Relaxed surfaces of Hf7Li8N12 (C2/m)

Miller indices refer to the conventional cell with roughly a = 5.6 Å, b = 9.6 Å, c = 10.7 Å, beta = 100.0°. A slab's termination, or an adsorbate's site, needn't be the most stable one. Unless it was free, the lattice is the bulk crystal's, which may come from another functional.

A (001) slab (Hf7Li8N12), relaxed in r2SCAN:
27
Lattice="5.57 0 0 -2.7851 4.8236 0 0 0 24.3102" pbc="T T F"
Li 3.735 0 7.497
Li 0.917 1.588 7.497
Li -1.868 3.235 7.497
N 0 0 8.351
N 2.785 1.608 8.395
N 0 3.216 8.395
Hf 1.874 0 9.586
Hf -0.938 1.623 9.586
Hf 1.847 3.2 9.586
N 3.811 0 10.784
N 0.879 1.523 10.783
N -1.906 3.3 10.784
Hf 0 0 12.155
Li 2.785 1.608 12.155
Li 0 3.216 12.155
N 1.759 0 13.527
N -0.879 1.524 13.527
N 1.905 3.3 13.527
Hf 3.696 0 14.724
Hf 0.937 1.624 14.724
Hf -1.848 3.201 14.724
N 2.785 1.608 15.915
N 0 3.216 15.915
N 0 0 15.96
Li 1.834 0 16.813
Li -0.917 1.589 16.813
Li 1.868 3.235 16.813
